Relaxed surfaces of CrTa17N9 (Cm)

Miller indices refer to the conventional cell with roughly a = 15.8 Å, b = 9.2 Å, c = 4.9 Å, beta = 90.4°. A slab's termination, or an adsorbate's site, needn't be the most stable one. Unless it was free, the lattice is the bulk crystal's, which may come from another functional.

A (110) slab (4 Cr, 36 N and 68 Ta atoms), relaxed in r2SCAN with the first 48 atoms held:
108
Lattice="9.8265 0 0 -4.8639 9.1268 0 0 0 29.8595" pbc="T T F"
Ta 3.685 1.538 11.842
Ta 8.598 1.538 11.842
Ta -1.201 4.581 11.845
Ta 3.712 4.581 11.845
Ta -1.178 7.618 11.836
Ta 3.735 7.618 11.836
Ta 1.205 0.005 12.74
Ta 6.119 0.005 12.74
Ta 1.219 3.059 12.725
Ta 6.133 3.059 12.725
Ta 1.222 6.121 12.735
Ta 6.135 6.121 12.735
N 2.462 1.52 13.623
N 7.375 1.52 13.623
N 0.014 4.589 13.614
N 4.928 4.589 13.614
N -2.458 7.637 13.624
N 2.455 7.637 13.624
Ta -1.202 3.052 14.483
Ta 3.711 3.052 14.483
Ta -1.25 6.093 14.486
Ta 3.663 6.093 14.486
Ta -1.136 9.1 14.479
Ta 3.778 9.1 14.479
Ta 1.22 1.507 15.374
Ta 6.134 1.507 15.374
Ta 1.22 4.587 15.379
Ta 6.133 4.587 15.379
Cr -3.644 7.629 15.377
Cr 1.27 7.629 15.377
N 2.464 3.036 16.241
N 7.377 3.036 16.241
N -4.818 9.083 16.221
N 0.096 9.083 16.221
N -2.457 6.112 16.253
N 2.456 6.112 16.253
Ta 3.717 1.52 17.127
Ta 8.631 1.52 17.127
Ta -1.181 4.551 17.125
Ta 3.733 4.551 17.125
Ta -1.136 7.582 17.099
Ta 3.777 7.582 17.099
Ta 1.236 3.045 18.013
Ta 6.149 3.045 18.013
Ta 1.254 6.085 17.991
Ta 6.168 6.085 17.991
Ta -3.644 9.117 17.988
Ta 1.269 9.117 17.988
Ta 1.184 0.036 7.695
Ta 6.097 0.036 7.695
Cr 1.24 3.083 7.662
Cr 6.153 3.083 7.662
Ta 1.235 6.07 7.681
Ta 6.148 6.07 7.681
N -2.422 7.628 8.246
N 2.491 7.628 8.246
N 2.444 1.584 8.285
N 7.357 1.584 8.285
N -0.035 4.554 8.256
N 4.878 4.554 8.256
Ta 3.702 0.034 9.116
Ta 8.615 0.034 9.116
Ta -1.225 6.131 9.131
Ta 3.688 6.131 9.131
Ta -1.205 3.057 9.191
Ta 3.708 3.057 9.191
Ta 1.182 1.558 10.105
Ta 6.095 1.558 10.105
Ta 1.228 4.589 10.088
Ta 6.142 4.589 10.088
Ta -3.689 7.633 10.124
Ta 1.224 7.633 10.124
N 4.866 0.027 10.962
N 9.779 0.027 10.962
N 2.476 3.068 10.95
N 7.389 3.068 10.95
N -2.42 6.099 10.967
N 2.494 6.099 10.967
N 2.445 1.503 18.877
N 7.358 1.503 18.877
N 0.065 4.559 18.894
N 4.978 4.559 18.894
N -2.419 7.601 18.853
N 2.494 7.601 18.853
Ta -1.174 3.021 19.739
Ta 3.74 3.021 19.739
Ta -1.161 6.074 19.739
Ta 3.752 6.074 19.739
Ta -1.167 9.111 19.746
Ta 3.747 9.111 19.746
Ta 1.236 1.524 20.698
Ta 6.149 1.524 20.698
Ta 1.262 4.564 20.714
Ta 6.176 4.564 20.714
Ta -3.614 7.596 20.691
Ta 1.299 7.596 20.691
N 2.444 3.021 21.588
N 7.357 3.021 21.588
N -2.441 6.059 21.606
N 2.472 6.059 21.606
N -4.774 9.108 21.588
N 0.139 9.108 21.588
Ta 3.681 1.458 22.206
Ta 8.595 1.458 22.206
Ta -1.15 4.521 22.173
Ta 3.763 4.521 22.173
Ta -1.156 7.591 22.19
Ta 3.757 7.591 22.19

A (100) slab (4 Cr, 36 N and 68 Ta atoms), relaxed in r2SCAN with the first 48 atoms held:
108
Lattice="9.8265 0 0 -4.9136 9.1603 0 0 0 29.8681" pbc="T T F"
Ta 1.22 3.051 11.892
Ta 6.133 3.051 11.892
Ta 1.222 6.108 11.893
Ta 6.135 6.108 11.893
Ta -3.677 9.159 11.88
Ta 1.236 9.159 11.88
Ta 3.733 1.523 12.738
Ta 8.646 1.523 12.738
Ta -1.25 4.58 12.747
Ta 3.663 4.58 12.747
Ta -1.178 7.636 12.737
Ta 3.735 7.636 12.737
N 0.04 -0.001 13.633
N 4.953 -0.001 13.633
N 2.456 3.06 13.65
N 7.369 3.06 13.65
N -2.458 6.1 13.65
N 2.455 6.1 13.65
Ta 1.254 1.544 14.499
Ta 6.168 1.544 14.499
Cr 1.27 4.579 14.523
Cr 6.183 4.579 14.523
Ta -3.659 7.615 14.499
Ta 1.255 7.615 14.499
Ta -1.136 3.066 15.346
Ta 3.777 3.066 15.346
Ta -1.136 6.094 15.345
Ta 3.778 6.094 15.345
Ta 3.735 0 15.375
Ta 8.648 0 15.375
N 0.096 4.579 16.204
N 5.009 4.579 16.204
N 2.511 1.548 16.253
N 7.424 1.548 16.253
N -2.402 7.611 16.253
N 2.511 7.611 16.253
Ta 1.269 -0.001 17.134
Ta 6.182 -0.001 17.134
Ta 1.269 3.068 17.12
Ta 6.183 3.068 17.12
Ta 1.27 6.09 17.12
Ta 6.183 6.09 17.12
Ta 3.762 1.525 18.009
Ta 8.675 1.525 18.009
Ta -1.146 4.58 18.011
Ta 3.767 4.58 18.011
Ta -1.152 7.635 18.01
Ta 3.761 7.635 18.01
Ta 3.689 1.529 7.691
Ta 8.602 1.529 7.691
Ta -1.138 4.566 7.711
Ta 3.776 4.566 7.711
Ta -1.204 7.621 7.697
Ta 3.709 7.621 7.697
N 0.092 0.002 8.264
N 5.005 0.002 8.264
N 2.451 3.059 8.314
N 7.365 3.059 8.314
N -2.453 6.098 8.31
N 2.46 6.098 8.31
Ta 1.219 1.554 9.179
Ta 6.132 1.554 9.179
Ta 1.258 4.589 9.19
Ta 6.172 4.589 9.19
Ta -3.683 7.618 9.175
Ta 1.23 7.618 9.175
Ta 3.686 0.001 10.096
Ta 8.599 0.001 10.096
Ta -1.182 3.051 10.16
Ta 3.731 3.051 10.16
Ta -1.181 6.107 10.157
Ta 3.732 6.107 10.157
N 2.442 1.532 10.996
N 7.355 1.532 10.996
N 0.054 4.58 11.012
N 4.967 4.58 11.012
N -2.469 7.626 10.997
N 2.444 7.626 10.997
N 2.532 3.05 18.864
N 7.445 3.05 18.864
N -2.379 6.108 18.866
N 2.534 6.108 18.866
N -4.884 9.159 18.917
N 0.029 9.159 18.917
Ta 1.272 1.519 19.744
Ta 6.185 1.519 19.744
Ta -3.648 7.632 19.748
Ta 1.265 7.632 19.748
Ta 1.307 4.578 19.772
Ta 6.22 4.578 19.772
Ta 3.662 0.006 20.64
Ta 8.575 0.006 20.64
Ta -1.167 3.074 20.699
Ta 3.747 3.074 20.699
Ta -1.165 6.089 20.7
Ta 3.748 6.089 20.7
N 2.538 1.519 21.586
N 7.451 1.519 21.586
N 0.019 4.578 21.6
N 4.932 4.578 21.6
N -2.382 7.639 21.581
N 2.531 7.639 21.581
Ta 1.277 6.145 22.149
Ta 6.191 6.145 22.149
Cr 1.279 0.002 22.211
Cr 6.192 0.002 22.211
Ta 1.269 3.001 22.154
Ta 6.182 3.001 22.154

A (311) slab (4 Cr, 36 N and 68 Ta atoms, net moment 1.2 μB), relaxed in r2SCAN with the first 43 atoms held:
108
Lattice="10.395 0 0 -1.6898 10.2504 0 0 0 27.6611" pbc="T T F"
Ta 6.94 2.748 11.324
Ta -1.124 9.569 11.316
Ta 2.937 6.193 11.364
Ta 3.077 0.953 11.893
Ta 9.473 4.352 11.887
Ta 5.438 7.763 11.92
N 8.883 2.292 12.151
N 4.848 5.718 12.206
N 0.814 9.145 12.164
Ta 8.271 0.244 12.43
Ta 4.217 3.671 12.392
Ta 0.21 7.083 12.424
N 2.3 2.774 12.655
N 8.686 6.167 12.721
N 4.661 9.583 12.731
Ta 0.414 1.865 12.993
Ta 6.75 5.282 13.011
Ta 2.745 8.685 13.033
N 6.152 3.227 13.278
N 2.168 6.634 13.312
N 8.516 10.067 13.276
Ta 5.583 1.164 13.542
Ta 1.549 4.583 13.495
Ta 7.919 8.001 13.53
Ta 8.105 2.78 14.119
Cr 4.068 6.17 14.121
Ta 0.047 9.606 14.126
Ta 2.888 2.08 14.651
Ta 9.262 5.51 14.658
Ta 5.26 8.955 14.699
Ta 5.399 3.715 15.228
Ta 1.4 7.113 15.221
Ta 9.45 0.274 15.254
N 4.826 1.657 15.499
N 0.81 5.054 15.486
N 7.17 8.479 15.541
Ta 6.54 6.433 15.726
Ta 0.198 3.006 15.765
Ta 2.533 9.844 15.758
N 4.623 5.536 15.99
N 8.674 2.094 16.066
N 0.613 8.928 16.056
Ta 2.736 4.626 16.328
Cr 9.769 0.912 7.557
Ta 5.615 4.47 7.653
Ta 1.604 7.9 7.655
Ta 6.994 6.758 8.117
Ta 2.967 10.178 8.128
Ta 0.636 3.326 8.205
Ta 7.107 1.532 8.647
Ta -0.974 8.363 8.638
Ta 3.075 4.92 8.709
N 4.883 9.774 8.744
N 2.514 2.925 8.829
N 8.901 6.358 8.767
Ta 1.908 0.918 9.118
Ta 4.239 7.762 9.132
Ta 8.264 4.375 9.157
N 6.383 3.42 9.3
N 2.352 6.827 9.314
N -1.676 10.236 9.278
Ta 4.423 2.532 9.592
Ta 0.41 5.938 9.613
Ta 6.781 9.375 9.6
N 3.856 0.47 9.965
N -0.147 3.876 10.001
N 6.19 7.311 9.952
Ta 9.63 1.801 10.193
Ta 5.602 5.24 10.235
Ta 1.59 8.65 10.25
Ta 5.769 0.015 10.819
Cr 1.696 3.395 10.823
Ta 8.099 6.847 10.825
Ta 6.749 1.217 16.394
Ta -1.327 8.067 16.38
N 2.109 2.607 16.615
N 8.448 6.024 16.611
N 4.478 9.426 16.654
Ta 1.547 0.526 16.849
Ta 3.881 7.354 16.797
Ta 7.907 3.944 16.851
Ta 4.011 2.104 17.423
Ta -0.021 5.524 17.4
Cr 6.318 8.921 17.394
Ta 5.277 4.94 18.036
Ta 1.257 8.373 18.041
Ta 9.332 1.562 18.056
Ta 1.373 3.083 18.597
Ta 7.729 6.5 18.573
Ta 3.703 9.9 18.568
N 3.124 7.844 18.849
N 0.785 1.018 18.878
N 7.141 4.444 18.879
Ta 6.462 2.414 18.997
Ta 2.442 5.825 18.967
Ta 8.772 9.24 18.952
N 0.535 4.838 19.449
N 6.885 8.259 19.368
Ta 2.63 0.483 19.53
N 4.564 1.404 19.46
Ta 9 3.915 19.536
Ta 4.983 7.325 19.471
Ta 6.195 10.212 19.747
Ta -0.183 6.799 19.843
Ta 3.859 3.386 19.858
N 8.239 2.004 19.995
N 4.222 5.432 19.983
N 0.165 8.833 19.98

A (31-1) slab (4 Cr, 36 N and 68 Ta atoms, net moment 2.8 μB), relaxed in r2SCAN with the first 44 atoms held:
108
Lattice="10.3419 0 0 -1.7457 10.247 0 0 0 27.7381" pbc="T T F"
Ta 5.785 0.028 11.347
Ta 8.034 6.86 11.35
Ta 9.536 1.784 11.919
Ta 5.531 5.225 11.919
Ta 1.513 8.647 11.921
N 3.832 0.461 12.178
N -0.19 3.853 12.184
N 6.15 7.317 12.186
Ta 4.416 2.517 12.467
Ta 0.38 5.93 12.461
Cr 6.701 9.339 12.486
N 8.536 10.215 12.748
N 6.318 3.414 12.76
N 2.297 6.835 12.758
Ta 1.904 0.897 13.044
Ta 8.22 4.321 13.03
Ta 4.22 7.769 12.995
N 2.478 2.962 13.297
N 8.78 6.388 13.318
N 4.804 9.805 13.299
Ta 7.091 1.582 13.571
Ta 3.081 5.024 13.582
Ta -0.99 8.44 13.576
Ta 0.552 3.4 14.157
Ta 6.819 6.803 14.163
Ta 2.826 10.231 14.156
Ta 9.76 0.667 14.682
Ta 5.723 4.111 14.703
Ta 1.728 7.526 14.7
Ta 3.221 2.476 15.272
Ta -0.798 5.897 15.274
Ta 5.48 9.281 15.272
N 7.841 1.103 15.537
N 3.839 4.568 15.539
N -0.225 7.959 15.531
Ta 8.411 3.181 15.814
Cr 4.39 6.59 15.839
Ta 0.36 10.014 15.82
N 4.007 0.664 16.112
N -0.013 4.086 16.111
N 6.225 7.465 16.101
Ta 1.909 5.019 16.348
Ta 5.909 1.572 16.383
Ta 8.19 8.395 16.397
Ta 9.221 5.351 7.613
Ta 5.265 8.659 7.632
Ta 2.932 1.847 7.656
Ta 8.045 2.899 8.142
Ta 4.002 6.281 8.136
Ta -0.052 9.688 8.15
Ta 5.576 1.237 8.612
Ta 1.505 4.598 8.605
Ta 7.87 8.03 8.59
N 6.125 3.232 8.739
N 2.09 6.618 8.756
N 8.429 10.061 8.784
Cr 0.449 1.756 9.22
Ta 6.731 5.242 9.151
Ta 2.704 8.643 9.158
N 4.564 9.601 9.349
N 2.227 2.724 9.369
N 8.603 6.178 9.405
Ta 8.269 0.237 9.55
Ta 4.234 3.642 9.593
Ta 0.204 7.053 9.617
N 8.88 2.286 9.921
N 4.785 5.717 9.962
N 0.739 9.131 9.979
Ta 9.394 4.341 10.245
Ta 3.07 0.944 10.253
Ta 5.395 7.79 10.267
Ta 6.901 2.722 10.828
Ta 2.879 6.143 10.833
Ta -1.198 9.546 10.846
Ta 1.74 3.438 11.304
N 2.536 7.037 16.638
N 0.198 0.192 16.659
N 6.494 3.614 16.678
Ta 0.77 2.273 16.907
Ta 7.039 5.685 16.905
Ta 3.04 9.071 16.889
Ta 8.642 0.677 17.474
Ta 4.559 4.075 17.48
Ta 0.574 7.507 17.46
Ta 3.357 1.269 18.09
Ta -0.642 4.672 18.096
Ta 5.641 8.062 18.075
Ta 3.194 6.526 18.633
Ta 7.232 3.14 18.654
Ta -0.819 9.963 18.652
N 1.532 1.8 18.896
N 7.815 5.194 18.927
N 3.793 8.602 18.927
Ta 6.192 0.395 19.049
Cr 2.172 3.803 19.067
Ta 8.486 7.221 19.053
N 8.099 1.398 19.516
N 4.015 4.799 19.535
N 0.027 8.199 19.514
Ta -0.306 2.339 19.573
Ta 5.949 5.72 19.575
Ta 1.935 9.13 19.569
Ta 4.725 2.855 19.91
Ta 0.757 6.229 19.924
Ta 7.054 9.689 19.926
N 4.416 0.801 20.048
N 0.402 4.235 20.028
N 6.7 7.642 20.028

A (111) slab (4 Cr, 36 N and 68 Ta atoms, net moment 4 μB), relaxed in r2SCAN with the first 49 atoms held:
108
Lattice="9.1276 0 0 4.5705 9.3359 0 0 0 31.0093" pbc="T T F"
N 9.214 6.378 11.724
Cr 3.134 4.226 11.843
Ta 6.138 4.239 11.831
Ta 9.219 4.241 11.815
N 7.673 2.848 12.421
N 1.622 2.85 12.392
Ta 6.164 1.428 13.022
Ta 9.195 1.43 13.025
Ta 3.098 1.438 13.06
N 4.656 8.622 13.123
Ta 4.636 6.477 13.218
Ta 7.69 6.49 13.223
Ta 10.752 6.49 13.205
N 3.147 5.086 13.776
N 6.158 5.066 13.81
Ta 4.618 3.664 14.438
Ta 7.695 3.679 14.409
Ta 10.738 3.712 14.352
N 4.607 1.537 14.563
Ta 6.187 8.749 14.624
Ta 12.274 8.732 14.611
Ta 9.219 8.753 14.625
N 7.712 7.345 15.22
N 10.738 7.338 15.199
Ta 3.137 5.928 15.805
Ta 6.182 5.93 15.789
Ta 9.226 5.922 15.796
N 9.241 3.78 15.894
Cr 3.16 1.628 16.012
Ta 6.165 1.64 16
Ta 9.245 1.643 15.985
N 7.7 0.249 16.59
N 1.648 0.252 16.562
Ta 4.665 8.168 17.194
Ta 7.695 8.175 17.23
Ta 10.761 8.165 17.191
N 4.682 6.024 17.293
Ta 4.663 3.879 17.387
Ta 7.717 3.891 17.393
Ta 10.779 3.892 17.375
N 3.174 2.487 17.946
N 6.185 2.468 17.979
Ta 1.637 1.113 18.521
Ta 4.645 1.066 18.607
Ta 7.722 1.08 18.578
N 9.205 8.274 18.733
Ta 3.173 6.134 18.781
Ta 6.213 6.15 18.794
Ta 9.246 6.154 18.795
Ta 4.642 1.684 7.547
Ta 1.856 1.827 7.729
Ta 7.428 1.835 7.717
Cr 12.343 6.75 7.746
N 9.238 8.91 7.658
Ta 6.177 6.837 7.847
Ta 9.198 6.897 7.801
N 7.65 5.436 8.145
N 10.673 5.429 8.111
Ta 6.138 4.045 8.804
Ta 9.152 4.066 8.786
N 9.195 1.859 8.883
Ta 3.008 4.068 8.854
Ta 7.637 9.078 9.029
Ta 4.594 9.068 9.067
Ta 10.758 9.101 9.075
N 6.104 7.648 9.713
N 12.238 7.696 9.692
Ta 10.662 6.353 10.164
Ta 4.563 6.224 10.264
Ta 7.656 6.274 10.259
Ta 4.597 2.022 10.408
N 4.573 4.12 10.37
Ta 1.557 2.008 10.463
Ta 7.696 1.996 10.453
N 3.109 0.602 11.033
N 6.127 0.613 11.033
Ta 6.142 8.522 11.616
Ta 9.187 8.531 11.639
Ta 12.226 8.534 11.66
N 10.76 4.747 19.382
N 7.746 4.752 19.393
Ta 6.215 3.336 19.947
Ta 3.163 3.335 19.964
Ta 9.256 3.327 19.994
N 9.278 1.203 20.094
Cr 7.771 8.325 20.187
Ta 4.726 8.436 20.152
Ta 10.751 8.363 20.173
N 6.266 7.024 20.673
N 12.311 7.015 20.697
Ta 4.695 5.627 21.275
N 4.705 3.481 21.365
Ta 7.691 5.558 21.414
Ta 10.821 5.559 21.405
Ta 4.71 1.243 21.559
Ta 1.702 1.322 21.635
Ta 7.759 1.284 21.671
N 7.813 9.235 22.219
N 10.781 9.205 22.242
Ta 6.267 7.878 22.524
Ta 9.273 7.725 22.634
Ta 12.314 7.822 22.598
Ta 6.23 3.549 22.808
Ta 3.206 3.559 22.812
N 9.274 5.701 22.809
Ta 9.272 3.574 22.921
N 1.716 2.449 23.365
N 7.716 2.449 23.388

A (11-1) slab (4 Cr, 36 N and 68 Ta atoms, net moment 1.8 μB), relaxed in r2SCAN with the first 49 atoms held:
108
Lattice="9.1276 0 0 -4.5036 9.3098 0 0 0 31.4846" pbc="T T F"
N 0.037 7.786 12.22
Cr -1.41 9.124 12.783
Ta 1.594 9.119 12.767
Ta 4.675 9.106 12.757
N 3.107 1.928 12.872
N 6.118 1.95 12.905
Ta 0.059 4.109 13.021
Ta 3.096 4.12 13.02
Ta 6.141 4.107 13.011
N 4.642 5.495 13.596
Ta -2.954 6.897 14.15
Ta 0.078 6.899 14.146
Ta 3.133 6.877 14.159
N -2.922 9.004 14.26
N 3.13 9.029 14.275
Ta 1.57 1.833 14.359
Ta 4.578 1.889 14.44
Ta 7.655 1.869 14.414
N 0.073 3.245 14.984
Ta 1.611 4.621 15.542
Ta -1.451 4.637 15.55
Ta 4.622 4.627 15.559
N -1.429 6.806 15.672
N 1.597 6.784 15.669
Ta 1.62 8.936 15.814
Ta 4.651 8.94 15.813
Ta -1.446 8.975 15.822
N 4.567 1.056 16.401
Ta 0.078 2.376 16.938
Ta 6.125 2.389 16.948
Cr 3.12 2.394 16.964
N 3.134 4.508 17.054
N 6.144 4.529 17.086
Ta -2.96 6.687 17.193
Ta 0.085 6.689 17.203
Ta 3.123 6.7 17.202
N 4.669 8.075 17.777
Ta 7.663 0.147 18.34
Ta 1.576 0.167 18.331
Ta 4.608 0.169 18.328
N 1.608 2.274 18.441
N 7.66 2.299 18.456
Ta 1.597 4.413 18.54
Ta -1.446 4.449 18.595
Ta 4.605 4.469 18.621
N 0.1 5.825 19.165
Ta -1.424 7.217 19.732
Ta 1.638 7.201 19.723
Ta 4.649 7.206 19.74
Ta 4.589 3.681 7.547
Ta 1.647 3.817 7.651
Ta -1.432 3.854 7.725
N 0.098 5.327 7.954
Ta 4.563 6.258 8.617
Ta 1.546 6.659 8.695
N 1.617 8.723 8.743
Ta 3.062 1.46 8.811
Ta 6.163 1.466 8.814
Cr -1.373 6.606 8.755
N -1.472 8.731 8.79
Ta 0.067 1.8 8.887
N 4.625 2.88 9.452
Ta 3.083 4.251 9.995
Ta 6.156 4.294 9.971
Ta 0.058 4.406 10.016
N -2.982 6.448 10.043
N 3.097 6.457 10.109
Ta -2.986 8.584 10.121
Ta 3.167 8.638 10.146
Ta 0.058 8.591 10.23
N 0.044 0.692 10.821
Ta 1.569 2.036 11.38
Ta 4.593 2.004 11.357
Ta 7.658 2.058 11.375
N -1.464 4.235 11.503
N 1.577 4.208 11.513
Ta -1.505 6.416 11.649
Ta 1.603 6.378 11.628
Ta 4.608 6.355 11.617
N 6.113 0.057 19.85
N 3.113 0.083 19.851
Ta 0.048 2.225 20.005
Ta 6.144 2.221 19.999
Ta 3.08 2.259 20.017
N 4.593 3.612 20.585
Ta 0.118 4.97 21.139
Cr 3.215 4.98 21.167
Ta 6.131 4.969 21.157
N 3.17 7.069 21.23
N -2.958 7.114 21.258
Ta -2.912 9.289 21.368
Ta 0.116 9.253 21.406
Ta 3.138 9.303 21.364
N 0.065 1.363 21.95
Ta 1.63 2.82 22.528
N 1.688 4.837 22.534
Ta 4.655 2.641 22.553
Ta 7.665 2.808 22.552
N -1.452 4.862 22.562
Ta -1.358 6.933 22.639
Ta 1.61 6.883 22.614
Ta 4.646 7.225 22.757
N 0.133 8.199 23.472
Ta 0.108 0.348 23.773
Ta 3.027 0.424 23.798
Ta 6.251 0.381 23.775
N 6.178 2.313 23.81
N 3.112 2.36 23.801
